Ta3Fe3Co5Sn (Cm)

This crystal was built from Ta3Fe8Sn (R3m; itself a constructed crystal) by replacing 62.5% of the Fe by Co in an ordered pattern.

How was it computed?
We optimised the atoms and lattice with plane-wave PBEsol in VASP, keeping the symmetry. We then ran r2SCAN (VASP) on the result. For comparison we relaxed it with the machine-learned potential PET-OMat-S.

Computing times, on virtual CPUs of a shared AMD EPYC server
Method | k-points | One run
PBEsol (VASP) | 7×7×7 | 7 min on 16 CPUs
r2SCAN (VASP) | 7×7×7 | 36 min on 16 CPUs
MS-PBEl (VASP) | 7×7×7 | 43 min on 16 CPUs
PET-OMat-S | n/a | under 1 s on 1 CPU
One run is the wall time to compute the 12-atom cell from scratch, at fixed geometry with those k-points, plus any analysis of its bands, orbitals and charges, which differs between methods.

The density of states is a broadened average over interpolated bands, and can be 20% or more from the value at the Fermi level itself. The spins were started parallel, and another order may lie lower.

What does the calculation predict?
Property | PBEsol | PET-OMat-S | r2SCAN
Formation energy (eV/atom) | −0.200 | −0.156 | n/a
Spin moment per atom (μB) | 0.56 | n/a | 0.98
Volume per atom (Å³) | 12.54 | 13.10 | n/a
Bulk modulus (GPa) | n/a | 165 | n/a
Density of states within 0.4 eV of E_F (states/eV per atom) | 1.16 | n/a | 1.01

It has no band gap in PBEsol, and the states at the Fermi level are mainly Co d and Fe d.

What is known of its stability?
At 0 K, PET-OMat-S finds no imaginary vibration in a supercell of 48 atoms.

Where are the atoms?
The crystal is monoclinic (Cm). Its primitive cell in extended XYZ format, in Å:
12
Lattice="4.7888 0 0 -2.3944 -4.062 0.0308 0 2.766 -7.7586" pbc="T T T"
Co 0 0.042 -7.214
Co -1.185 -2.019 -1.445
Co 1.185 -2.019 -1.445
Co 1.187 -0.629 -5.232
Co -1.187 -0.629 -5.232
Fe 2.394 -1.334 -3.337
Fe 2.394 0.013 -1.473
Fe 0 1.398 -5.254
Sn 2.394 1.407 -6.776
Ta 0 2.742 -7.747
Ta 0 0.041 -2.852
Ta 0 -2.686 -3.808